Relaxed structures from a DFT study of N on O's site in amorphous In2O3

They can include metastable forms and reference structures, such as a clean host or a free molecule. Learned potentials proposed many of the starting structures, and made any amorphous part.

A periodic cell (In72NO107, charge +1), relaxed in r2SCAN:
180
Lattice="13.4625 0 0 0 13.4625 0 0 0 13.4625" pbc="T T T"
In 1.388 2.527 0.068
O 3.98 8.383 0.071
O 12.913 4.579 0.19
O 11.664 6.915 0.208
In 5.053 3.273 0.291
O 7.237 7.085 0.258
O 12.417 9.56 0.262
In 7.039 0.05 0.36
O 3.087 11.351 0.436
O 9.599 4.634 0.582
O 1.052 7.311 0.697
In 4.886 10.322 0.724
In 12.371 0.065 0.807
O 5.365 1.205 0.806
In 8.299 10.671 0.777
In 5.283 6.725 0.851
O 10.972 1.684 0.987
O 0.256 11.921 1.122
O 8.256 1.607 1.224
In 10.753 8.423 1.232
O 6.59 4.174 1.453
O 2.924 0.371 1.61
O 3.047 3.283 1.579
In 8.137 5.797 1.61
In 12.957 6.126 1.724
O 3.391 6.311 1.693
O 5.816 12.016 1.651
O 8.403 12.426 1.823
O 0.302 2.086 1.875
In 2.612 8.27 1.918
In 12.906 10.166 2.322
In 2.091 11.927 2.268
In 9.667 0.436 2.466
In 11.847 2.773 2.548
O 9.614 7.154 2.503
O 4.606 9.207 2.554
O 1.516 9.916 2.562
In 4.785 0.194 2.72
In 7.788 2.936 2.734
O 10.709 10.041 2.677
O 6.258 6.498 2.791
O 12.667 8.003 2.834
O 7.785 9.798 2.758
O 11.573 13.115 2.876
In 2.064 1.792 3.004
In 2.895 4.812 3.01
O 0.945 5.633 3.165
O 11.9 4.753 3.279
O 9.838 2.241 3.541
In 6.349 8.414 3.54
O 8.356 4.842 3.574
In 7.121 11.689 3.588
O 3.685 11.815 3.69
O 1.339 13.379 3.676
O 6.52 0.235 3.815
O 6.284 3.011 4.1
O 2.581 7.979 4.136
In 9.532 8.632 4.057
In 10.173 5.463 4.28
O 12.897 11.203 4.349
O 3.705 1.255 4.382
O 1.953 3.394 4.413
In 0.517 7.661 4.389
In 10.783 11.506 4.36
O 12.558 2.169 4.499
In 6.368 5.08 4.502
In 3.857 9.797 4.548
O 8.911 12.444 4.536
In 12.997 0.04 4.6
O 4.235 5.027 4.578
In 0.14 4.391 4.795
O 7.806 7.879 4.967
O 5.909 10.61 5.094
O 10.739 7.164 5.21
In 2.851 12.92 5.248
O 5.057 8.04 5.315
In 6.522 1.511 5.468
O 10.219 9.925 5.582
In 10.744 2.034 5.655
In 3.445 6.632 5.687
O 1.088 6.182 5.769
O 11.266 13.254 5.84
In 3.313 3.002 5.977
O 10.29 4.131 5.994
O 2.444 10.406 6.021
O 13.24 8.71 6.127
O 8.626 1.725 6.171
In 0.312 10.76 6.251
O 0.953 12.822 6.268
O 6.882 4.567 6.536
In 6.763 8.718 6.554
In 8.769 13.015 6.551
O 13.073 4.003 6.712
In 11.159 8.494 6.761
O 5.083 2.244 6.853
O 6.706 13.35 6.875
O 3.954 12.784 7.031
O 1.999 1.945 7.235
O 3.766 4.828 7.192
In 5.767 11.453 7.191
In 8.601 3.685 7.295
O 7.669 10.512 7.36
O 2.888 7.503 7.475
In 0.659 7.192 7.61
O 11.467 1.803 7.725
In 11.515 4.96 7.655
In 2.896 9.618 7.938
O 4.975 9.603 7.871
O 12.05 6.953 8.048
O 12.668 11.187 8.032
In 5.492 3.985 8.101
In 11.708 13.132 8.108
In 2.008 13.36 8.064
In 0.236 2.626 8.202
O 6.94 7.512 8.207
O 9.723 12.425 8.225
In 5.235 0.607 8.345
O 9.599 5.229 8.424
O 10.076 8.739 8.546
O 1.114 8.875 8.782
O 0.158 0.466 8.902
O 1.09 5.564 8.903
O 8.756 2.465 9.022
In 3.082 5.946 8.956
In 9.053 10.509 8.965
O 2.201 11.384 9.056
O 5.674 12.173 9.338
O 12.277 3.861 9.365
In 8.185 6.368 9.412
O 3.413 0.569 9.511
O 5.607 2.223 9.544
O 6.906 4.67 9.525
In 5.779 8.579 9.615
In 10.701 2.52 9.767
In 0.215 10.406 9.787
O 4.056 4.377 9.949
In 11.189 7.599 9.93
O 1.247 2.811 10.19
O 4.235 7.2 10.175
O 11.312 0.617 10.427
In 3.324 2.463 10.397
O 7.535 9.678 10.379
In 3.743 12.022 10.412
In 7.381 2.688 10.567
In 0.33 4.774 10.679
O 10.01 11.231 10.699
O 4.51 9.985 10.836
In 0.002 0.369 10.947
O 6.759 7.071 10.937
O 12.246 9.1 10.909
In 5.55 5.355 11.149
O 9.529 6.927 11.103
O 12.357 6.288 11.153
In 6.495 11.238 11.309
O 13.115 11.745 11.331
O 1.771 6.811 11.537
In 3.167 8.448 11.543
In 9.726 13.122 11.54
O 10.336 3.593 11.57
O 1.4 9.56 11.746
O 2.218 12.87 11.709
O 8.492 1.366 11.871
O 6.337 3.599 12.086
In 7.992 8.26 12.133
O 5.133 12.624 12.068
In 11.335 10.602 12.196
In 10.828 5.439 12.427
In 13.422 7.934 12.377
O 3.33 2.204 12.5
O 7.978 12.188 12.52
O 0.144 0.996 12.845
In 1.233 11.333 12.778
N 0.68 4.387 12.856
O 4.394 5.308 12.944
In 3.676 0.142 13.134
O 6.65 9.885 13.116
O 9.538 9.351 13.202
O 10.901 12.452 13.187
In 9.474 2.681 13.253
In 2.314 5.779 13.28

A periodic cell (In72NO107, charge +1), relaxed in HSE06:
180
Lattice="13.4625 0 0 0 13.4625 0 0 0 13.4625" pbc="T T T"
In 1.374 2.55 0.063
O 3.985 8.386 0.084
O 12.966 4.627 0.182
O 11.66 6.914 0.24
In 5.072 3.274 0.277
O 7.22 7.093 0.257
O 12.381 9.557 0.264
In 7.015 0.028 0.438
O 9.566 4.646 0.539
O 3.084 11.335 0.46
O 1.055 7.323 0.705
In 12.394 0.061 0.796
O 5.358 1.212 0.813
In 5.275 6.728 0.847
In 4.877 10.324 0.752
In 8.259 10.669 0.798
O 11.003 1.694 0.992
O 0.258 11.91 1.105
O 8.278 1.602 1.179
In 10.721 8.431 1.21
O 6.606 4.161 1.443
O 2.931 0.355 1.614
O 3.045 3.281 1.586
In 8.134 5.805 1.597
In 12.978 6.146 1.733
O 3.386 6.311 1.686
O 5.806 12.025 1.664
O 0.313 2.101 1.87
In 2.615 8.272 1.925
O 8.409 12.421 1.851
In 12.898 10.141 2.32
In 2.078 11.919 2.271
In 9.703 0.438 2.394
O 9.59 7.178 2.479
O 1.5 9.91 2.544
In 11.865 2.745 2.585
O 4.604 9.209 2.571
In 4.767 0.181 2.735
In 7.827 2.936 2.697
O 7.728 9.817 2.748
O 10.713 10.013 2.688
O 6.263 6.49 2.785
O 12.69 7.992 2.864
O 11.57 13.096 2.856
In 2.064 1.79 2.994
In 2.893 4.81 3.004
O 0.95 5.624 3.174
O 11.911 4.725 3.295
O 9.827 2.208 3.519
In 6.344 8.397 3.538
O 8.371 4.841 3.553
In 7.118 11.677 3.632
O 3.654 11.804 3.706
O 1.326 13.38 3.661
O 6.479 0.196 3.848
O 6.338 2.972 4.072
O 2.586 7.987 4.135
In 9.552 8.593 4.064
In 10.185 5.405 4.297
O 3.675 1.246 4.366
O 1.958 3.394 4.419
In 0.538 7.677 4.405
O 12.884 11.192 4.351
In 10.771 11.485 4.367
O 12.536 2.12 4.51
In 6.36 5.026 4.463
O 4.243 5.07 4.549
In 12.992 0.008 4.586
In 3.867 9.804 4.564
O 8.891 12.367 4.603
In 0.165 4.416 4.81
O 7.799 7.949 4.969
O 5.889 10.633 5.14
O 10.699 7.112 5.228
In 2.839 12.931 5.244
O 5.059 8.064 5.317
In 6.546 1.501 5.469
O 10.254 9.878 5.565
In 10.736 1.982 5.667
In 3.461 6.649 5.677
O 1.093 6.2 5.775
O 11.28 13.227 5.829
In 3.276 2.975 6
O 10.296 4.08 5.995
O 2.432 10.367 6.028
O 13.233 8.704 6.133
O 8.636 1.685 6.195
In 0.314 10.75 6.247
O 0.965 12.805 6.26
O 6.883 4.522 6.502
In 6.761 8.762 6.556
In 8.732 12.964 6.588
O 13.066 4.022 6.708
O 5.064 2.23 6.808
In 11.16 8.459 6.757
O 6.688 13.352 6.891
O 3.927 12.792 7.03
O 1.958 1.931 7.235
O 3.775 4.802 7.183
In 5.747 11.464 7.221
In 8.609 3.698 7.281
O 7.664 10.55 7.391
O 2.9 7.488 7.47
In 0.666 7.194 7.62
O 11.505 1.77 7.724
In 11.501 4.966 7.651
In 2.9 9.611 7.936
O 4.969 9.612 7.886
O 12.71 11.201 8.036
In 5.5 3.958 8.073
O 12.056 6.947 8.057
In 11.726 13.113 8.08
In 1.996 13.351 8.071
In 0.192 2.604 8.184
O 6.97 7.575 8.215
O 9.751 12.404 8.223
In 5.206 0.614 8.331
O 9.572 5.3 8.343
O 10.128 8.781 8.552
O 1.122 8.888 8.764
O 0.162 0.449 8.925
O 1.108 5.612 8.941
In 3.102 5.93 8.937
O 8.803 2.557 9.029
In 9.057 10.506 8.986
O 2.217 11.386 9.062
O 12.254 3.871 9.339
O 5.644 12.193 9.342
In 8.172 6.376 9.401
O 3.404 0.605 9.508
O 5.673 2.228 9.465
O 6.883 4.695 9.503
In 5.775 8.583 9.623
In 10.717 2.512 9.799
In 0.235 10.405 9.788
O 4.045 4.351 9.943
In 11.198 7.615 9.936
O 1.209 2.845 10.157
O 4.234 7.189 10.171
O 11.308 0.617 10.443
In 3.253 2.476 10.401
O 7.518 9.699 10.402
In 3.741 12.03 10.414
In 7.383 2.7 10.539
In 0.305 4.777 10.668
O 9.984 11.237 10.732
O 4.507 9.977 10.831
O 6.757 7.068 10.934
O 12.258 9.108 10.917
In 13.416 0.345 10.956
In 5.536 5.351 11.13
O 9.528 6.943 11.08
O 12.364 6.31 11.165
In 6.48 11.249 11.336
O 13.128 11.732 11.334
O 10.464 3.6 11.604
O 1.782 6.858 11.571
In 3.18 8.457 11.552
In 9.716 13.128 11.553
O 2.234 12.862 11.722
O 8.587 1.434 11.787
O 1.412 9.572 11.751
O 6.311 3.588 12.048
In 7.976 8.261 12.13
O 5.098 12.61 12.068
In 11.345 10.618 12.192
In 10.847 5.46 12.44
In 13.439 7.949 12.382
O 3.305 2.203 12.495
O 7.945 12.245 12.538
O 0.155 1.002 12.835
N 0.702 4.412 12.847
In 1.258 11.337 12.778
O 4.402 5.311 12.943
In 3.671 0.154 13.137
O 6.628 9.912 13.127
In 9.523 2.689 13.23
O 9.494 9.364 13.214
O 10.92 12.473 13.171
In 2.321 5.798 13.274

A periodic cell (In72NO107, net moment 1 μB), relaxed in r2SCAN:
180
Lattice="13.4625 0 0 0 13.4625 0 0 0 13.4625" pbc="T T T"
In 5.345 3.257 0.05
O 4.021 8.321 0.067
O 11.735 6.849 0.239
In 0.681 2.854 0.298
O 7.298 7.094 0.252
O 12.45 9.504 0.289
In 6.885 13.39 0.419
O 3.015 11.122 0.494
O 9.568 4.512 0.639
O 1.084 7.167 0.701
In 4.895 10.303 0.728
O 12.513 4.209 0.782
In 5.344 6.697 0.83
In 8.361 10.64 0.816
In 12.378 0.067 0.861
O 5.344 1.277 0.911
O 10.856 1.617 0.94
O 8.138 1.551 1.123
O 0.25 11.897 1.147
In 10.794 8.364 1.247
O 6.604 4.19 1.427
O 2.916 0.279 1.617
O 2.484 3.242 1.552
In 8.181 5.789 1.598
O 3.438 6.213 1.638
O 5.75 12 1.72
In 12.946 6.067 1.8
In 2.629 8.21 1.895
O 8.346 12.388 1.873
O 0.008 1.754 1.981
In 9.645 0.425 2.336
In 12.884 10.161 2.35
In 2.104 11.831 2.286
In 11.674 2.89 2.474
O 9.633 7.124 2.522
O 4.601 9.178 2.558
O 1.48 9.821 2.623
In 7.792 2.909 2.674
O 10.668 10.013 2.667
In 4.736 0.208 2.776
O 6.268 6.474 2.772
O 12.63 7.981 2.844
O 7.758 9.778 2.765
O 11.479 13.034 2.894
In 1.93 1.706 2.951
In 2.798 4.745 2.953
O 0.93 5.663 3.219
O 9.746 2.215 3.468
O 11.863 4.785 3.453
In 6.341 8.379 3.533
O 8.332 4.82 3.565
In 7.08 11.655 3.623
O 3.667 11.773 3.737
O 1.298 13.288 3.684
O 6.449 0.173 3.893
O 6.265 2.942 4.027
O 2.602 7.928 4.111
In 9.542 8.632 4.071
In 10.107 5.476 4.347
O 12.857 11.181 4.349
O 3.608 1.243 4.361
O 1.855 3.334 4.388
In 6.309 5.012 4.412
In 0.529 7.672 4.373
In 10.733 11.507 4.364
O 12.441 2.153 4.487
O 4.173 4.945 4.507
In 12.931 0.047 4.552
In 3.84 9.756 4.561
O 8.834 12.356 4.615
In 0.09 4.384 4.812
O 7.807 7.913 4.967
O 5.892 10.581 5.159
O 10.691 7.165 5.276
O 5.052 8.008 5.302
In 2.794 12.898 5.26
In 6.567 1.518 5.475
O 10.226 9.918 5.604
In 10.695 1.979 5.664
In 3.431 6.583 5.651
O 1.079 6.191 5.768
In 3.282 2.968 5.898
O 11.239 13.206 5.851
O 10.285 4.09 5.999
O 2.419 10.407 6.021
O 13.223 8.707 6.113
O 8.623 1.688 6.188
In 0.277 10.76 6.248
O 0.911 12.809 6.294
O 6.862 4.552 6.436
In 6.751 8.813 6.51
In 8.724 12.913 6.608
O 13.079 4.02 6.734
O 5.062 2.261 6.802
In 11.152 8.498 6.806
O 6.686 13.386 6.933
O 3.936 12.797 7.039
O 3.748 4.855 7.138
O 1.99 1.891 7.165
In 5.742 11.505 7.234
In 8.592 3.764 7.261
O 2.899 7.553 7.41
O 7.684 10.618 7.376
In 11.509 4.98 7.642
In 0.667 7.234 7.577
O 11.533 1.748 7.716
In 2.891 9.65 7.941
O 4.965 9.669 7.889
In 5.484 4.026 8.018
In 0.196 2.534 8.107
O 12.077 6.958 8.099
O 12.656 11.139 8.058
In 11.723 13.085 8.119
In 2.021 13.347 8.08
O 6.941 7.627 8.169
In 5.204 0.659 8.341
O 9.589 5.349 8.316
O 9.725 12.436 8.294
O 10.088 8.733 8.586
O 1.121 8.903 8.766
O 0.174 0.4 8.917
O 8.868 2.544 8.936
O 1.155 5.636 8.854
In 3.137 6.042 8.914
In 9.076 10.504 9.002
O 2.237 11.405 9.12
O 12.261 3.848 9.316
In 8.216 6.497 9.337
O 6.953 4.743 9.38
O 5.661 12.252 9.415
O 3.417 0.62 9.53
O 5.652 2.302 9.475
In 5.798 8.668 9.612
In 10.755 2.461 9.785
In 0.235 10.403 9.826
O 4.118 4.466 9.897
O 1.252 2.769 10.025
In 11.212 7.547 9.997
O 4.223 7.344 10.114
O 11.348 0.558 10.413
In 3.31 2.563 10.351
In 7.461 2.708 10.418
O 7.534 9.748 10.39
In 0.345 4.756 10.505
In 3.753 12.101 10.492
O 10.05 11.186 10.744
O 6.746 7.145 10.9
O 12.29 9.053 10.948
O 4.558 10.088 10.913
In 0.03 0.391 10.964
O 9.465 7.044 11.007
In 5.676 5.38 11.061
O 12.388 6.186 11.231
In 6.496 11.293 11.356
O 13.138 11.761 11.363
O 1.831 6.938 11.538
In 3.202 8.546 11.548
O 10.505 3.488 11.634
In 9.766 13.083 11.561
O 8.581 1.365 11.657
O 1.413 9.619 11.724
O 2.239 12.955 11.795
O 6.734 3.747 12.019
In 8.031 8.275 12.113
In 11.376 10.568 12.236
O 3.777 2.341 12.347
O 5.143 12.662 12.264
N 1.23 4.289 12.382
In 0.026 7.906 12.399
O 7.996 12.216 12.556
In 11.125 5.14 12.698
O 0.051 1.092 12.837
In 1.253 11.36 12.805
O 4.572 5.293 12.87
In 3.648 0.409 13.137
O 6.685 9.906 13.147
In 9.362 2.619 13.176
In 2.489 5.783 13.157
O 9.582 9.324 13.23
O 10.911 12.405 13.235

A periodic cell (In72NO107, net moment 1 μB), relaxed in HSE06:
180
Lattice="13.4625 0 0 0 13.4625 0 0 0 13.4625" pbc="T T T"
In 5.373 3.251 0.028
O 4.021 8.318 0.081
O 7.282 7.083 0.229
In 0.657 2.862 0.308
O 11.74 6.84 0.272
O 12.415 9.496 0.292
In 6.882 13.389 0.445
O 3.016 11.109 0.52
O 9.55 4.517 0.594
O 1.079 7.168 0.72
O 12.52 4.213 0.841
In 5.337 6.689 0.817
In 4.887 10.301 0.76
In 8.312 10.634 0.822
In 12.392 0.061 0.861
O 5.351 1.282 0.911
O 10.88 1.615 0.959
O 8.158 1.547 1.095
O 0.251 11.884 1.135
In 10.762 8.372 1.214
O 6.624 4.179 1.407
O 2.925 0.274 1.616
O 2.441 3.244 1.571
In 8.185 5.795 1.576
O 3.434 6.204 1.63
O 5.744 12.01 1.723
In 12.952 6.085 1.833
In 2.629 8.205 1.901
O 8.351 12.387 1.875
O 0.01 1.739 1.979
In 9.659 0.42 2.312
In 2.093 11.827 2.291
In 12.877 10.134 2.352
In 11.695 2.859 2.523
O 9.613 7.147 2.483
In 7.823 2.914 2.64
O 4.594 9.178 2.573
O 1.469 9.816 2.601
O 7.698 9.798 2.742
O 10.674 9.981 2.675
In 4.728 0.201 2.777
O 6.274 6.469 2.757
O 12.647 7.974 2.882
O 11.464 13.006 2.887
In 1.924 1.701 2.951
In 2.79 4.745 2.954
O 0.937 5.665 3.236
O 9.734 2.2 3.445
O 8.348 4.829 3.542
O 11.877 4.756 3.496
In 6.336 8.365 3.523
In 7.078 11.651 3.64
O 3.64 11.768 3.748
O 1.288 13.287 3.679
O 6.412 0.144 3.921
O 6.318 2.918 4.009
O 2.604 7.935 4.11
In 9.564 8.59 4.064
O 3.585 1.239 4.345
O 1.859 3.341 4.401
In 6.31 4.974 4.377
In 10.116 5.41 4.377
In 0.549 7.692 4.393
O 12.851 11.169 4.354
In 10.726 11.484 4.368
In 12.921 0.014 4.538
O 12.411 2.096 4.494
O 4.186 4.985 4.474
In 3.847 9.765 4.573
O 8.826 12.306 4.652
In 0.119 4.421 4.843
O 7.8 7.979 4.955
O 5.879 10.605 5.189
O 10.649 7.119 5.282
O 5.055 8.032 5.296
In 2.786 12.91 5.258
In 6.592 1.509 5.472
In 3.452 6.599 5.638
O 10.25 9.875 5.577
In 10.7 1.933 5.702
O 1.07 6.21 5.779
In 3.262 2.939 5.911
O 11.256 13.179 5.852
O 10.289 4.043 6.018
O 2.41 10.375 6.025
O 13.213 8.709 6.123
O 8.634 1.654 6.209
In 0.279 10.758 6.252
O 0.929 12.795 6.293
O 6.872 4.521 6.408
In 6.75 8.858 6.498
In 8.689 12.859 6.634
O 13.069 4.022 6.742
O 5.058 2.257 6.768
In 11.147 8.462 6.791
O 6.673 13.391 6.942
O 3.916 12.808 7.036
O 3.759 4.843 7.119
O 1.968 1.875 7.156
In 8.596 3.773 7.261
In 5.723 11.521 7.253
O 2.902 7.546 7.392
O 7.681 10.656 7.394
In 0.666 7.247 7.585
O 11.56 1.724 7.729
In 11.501 4.972 7.659
In 2.895 9.645 7.937
O 4.957 9.687 7.895
In 5.493 4.015 7.989
In 0.2 2.539 8.114
O 12.075 6.947 8.105
O 12.71 11.175 8.075
In 11.736 13.077 8.107
In 2.008 13.342 8.091
O 6.961 7.694 8.163
In 5.18 0.667 8.327
O 9.569 5.399 8.253
O 9.749 12.412 8.283
O 10.152 8.788 8.578
O 1.128 8.918 8.749
O 1.169 5.702 8.89
In 3.154 6.038 8.885
O 0.188 0.423 8.961
O 8.916 2.615 8.956
In 9.077 10.501 9.015
O 2.25 11.409 9.125
O 12.253 3.852 9.317
O 6.946 4.759 9.349
In 8.192 6.507 9.305
O 5.7 2.304 9.417
O 5.634 12.272 9.409
O 3.41 0.653 9.525
In 5.784 8.68 9.608
In 10.779 2.45 9.814
In 0.255 10.395 9.832
O 4.137 4.47 9.876
O 1.289 2.879 9.967
In 11.213 7.566 9.998
O 4.183 7.388 10.078
O 11.332 0.54 10.416
In 3.3 2.584 10.354
In 7.471 2.702 10.396
O 7.509 9.766 10.398
In 0.338 4.783 10.5
In 3.751 12.118 10.49
O 10.032 11.183 10.765
O 6.714 7.143 10.883
O 9.427 7.11 10.935
O 4.55 10.097 10.917
In 13.427 0.337 10.988
In 5.681 5.367 11.047
O 12.302 9.05 10.96
O 12.372 6.193 11.248
In 6.467 11.295 11.373
O 13.152 11.732 11.373
O 8.637 1.398 11.622
O 1.832 6.957 11.584
In 3.209 8.55 11.559
In 9.748 13.074 11.567
O 10.614 3.455 11.679
O 1.422 9.62 11.737
O 2.254 12.944 11.814
O 6.718 3.736 11.975
In 8.004 8.276 12.094
In 11.379 10.574 12.233
O 5.129 12.677 12.249
O 3.8 2.337 12.333
N 1.199 4.307 12.396
In 0.031 7.91 12.417
O 7.966 12.242 12.556
In 11.182 5.112 12.749
O 0.046 1.101 12.828
In 1.283 11.356 12.812
O 4.572 5.289 12.86
In 3.656 0.417 13.138
In 9.415 2.605 13.172
In 2.484 5.784 13.167
O 9.536 9.334 13.232
O 6.653 9.92 13.151
O 10.936 12.423 13.206

A periodic cell (In72NO107, charge -1), relaxed in r2SCAN:
180
Lattice="13.4625 0 0 0 13.4625 0 0 0 13.4625" pbc="T T T"
In 5.448 3.239 0.03
O 4.043 8.345 0.075
In 0.71 2.928 0.168
O 11.708 6.87 0.252
O 7.314 7.103 0.289
O 12.451 9.512 0.304
In 6.897 13.365 0.442
O 3.03 11.141 0.501
O 12.554 4.242 0.713
O 9.597 4.518 0.677
O 1.087 7.124 0.678
In 4.906 10.318 0.742
In 12.439 0.104 0.831
In 5.34 6.703 0.806
In 8.367 10.63 0.844
O 10.884 1.643 0.894
O 5.4 1.275 0.984
O 8.165 1.541 1.113
O 0.272 11.906 1.141
In 10.791 8.374 1.279
O 6.66 4.158 1.442
O 2.478 3.288 1.509
O 2.945 0.284 1.626
In 8.178 5.775 1.622
O 3.43 6.203 1.589
In 12.953 6.079 1.779
O 5.762 11.99 1.775
O 0.028 1.816 1.909
In 2.63 8.191 1.871
O 8.361 12.381 1.901
In 9.698 0.416 2.252
In 12.9 10.168 2.346
In 2.12 11.835 2.288
In 11.696 2.912 2.423
O 9.63 7.12 2.566
O 4.608 9.179 2.569
O 1.5 9.815 2.605
In 7.819 2.871 2.702
O 10.657 10.015 2.682
In 4.755 0.233 2.809
O 6.248 6.452 2.772
O 12.639 7.989 2.846
O 7.749 9.769 2.783
In 1.928 1.734 2.889
In 2.79 4.769 2.936
O 11.508 13.038 2.873
O 0.917 5.678 3.223
O 9.768 2.182 3.445
O 11.852 4.797 3.412
In 6.336 8.354 3.539
O 8.329 4.805 3.588
In 7.072 11.645 3.648
O 1.296 13.321 3.65
O 3.648 11.779 3.772
O 6.432 0.147 3.97
O 6.258 2.906 4.014
O 2.611 7.908 4.096
In 9.547 8.639 4.111
O 3.587 1.272 4.339
O 1.836 3.345 4.35
In 10.11 5.503 4.335
O 12.866 11.17 4.323
In 6.284 4.972 4.397
In 0.542 7.654 4.378
In 10.736 11.519 4.36
In 12.946 0.061 4.534
O 12.436 2.167 4.465
O 4.152 4.943 4.504
In 3.83 9.751 4.563
O 8.822 12.304 4.658
In 0.071 4.377 4.785
O 7.799 7.946 4.992
O 5.87 10.59 5.203
O 10.705 7.164 5.322
O 5.043 8.008 5.316
In 2.78 12.955 5.258
In 6.526 1.531 5.524
In 10.656 1.965 5.619
O 10.255 9.93 5.621
In 3.429 6.581 5.679
O 1.117 6.177 5.783
O 11.259 13.197 5.808
In 3.228 2.999 5.892
O 10.262 4.08 5.962
O 2.423 10.353 6.041
O 13.259 8.677 6.115
O 8.603 1.667 6.193
In 0.302 10.737 6.211
O 0.911 12.788 6.268
O 6.815 4.495 6.417
In 6.727 8.867 6.517
In 8.632 12.864 6.638
O 13.03 4.073 6.703
O 4.96 2.247 6.779
In 11.199 8.541 6.837
O 6.626 13.406 6.979
O 1.883 1.894 7.096
O 3.739 4.855 7.143
O 3.884 12.828 7.068
In 8.572 3.788 7.232
In 5.685 11.541 7.274
O 7.669 10.694 7.401
O 2.913 7.523 7.471
In 11.454 5.043 7.595
In 0.693 7.191 7.613
O 11.532 1.718 7.675
O 4.951 9.686 7.917
In 0.08 2.506 8.011
In 5.461 3.977 8.037
In 2.877 9.631 7.97
O 12.598 11.009 7.986
In 11.718 13.012 8.009
O 12.097 6.986 8.124
In 2.005 13.398 8.101
O 9.527 5.462 8.191
O 6.95 7.699 8.18
O 9.731 12.439 8.285
In 5.118 0.715 8.399
O 10.087 8.745 8.604
O 0.093 0.195 8.841
O 1.123 8.873 8.817
O 8.961 2.665 8.928
O 1.156 5.551 8.887
In 3.138 5.973 8.957
In 9.082 10.516 9.02
O 2.229 11.411 9.12
O 5.987 2.297 9.258
O 12.194 3.938 9.265
In 8.21 6.54 9.336
O 6.922 4.826 9.37
O 5.605 12.286 9.452
O 3.349 0.771 9.583
In 5.785 8.666 9.639
In 10.799 2.487 9.788
In 0.225 10.431 9.803
O 4.097 4.331 9.897
O 0.89 2.457 10.005
In 11.223 7.567 10.013
O 4.255 7.261 10.158
In 7.563 2.774 10.418
O 7.542 9.766 10.397
O 11.334 0.614 10.464
In 3.736 12.126 10.488
In 0.282 4.706 10.551
In 2.884 2.719 10.682
O 10.077 11.209 10.752
In 13.459 0.482 10.886
O 6.758 7.17 10.926
O 4.545 10.07 10.905
In 5.663 5.38 11.036
O 9.482 7.035 11.02
O 12.3 9.073 10.96
O 12.401 6.205 11.253
O 13.158 11.794 11.347
In 6.508 11.287 11.379
O 1.836 6.937 11.547
O 10.483 3.537 11.627
In 3.206 8.527 11.563
In 9.782 13.102 11.586
O 8.594 1.375 11.663
O 1.425 9.624 11.75
O 2.31 12.957 11.818
O 6.847 3.808 12.026
N 1.597 4.036 12.086
In 8.045 8.274 12.138
In 11.405 10.596 12.248
O 4.059 2.204 12.289
In 0.05 7.922 12.4
O 5.206 12.595 12.365
O 8.029 12.206 12.577
In 11.098 5.182 12.695
O 0.116 1.08 12.808
In 1.27 11.394 12.788
O 4.617 5.271 12.865
In 2.467 5.66 13.095
In 3.717 0.371 13.171
In 9.349 2.653 13.169
O 9.59 9.327 13.246
O 6.698 9.9 13.165
O 10.932 12.425 13.263
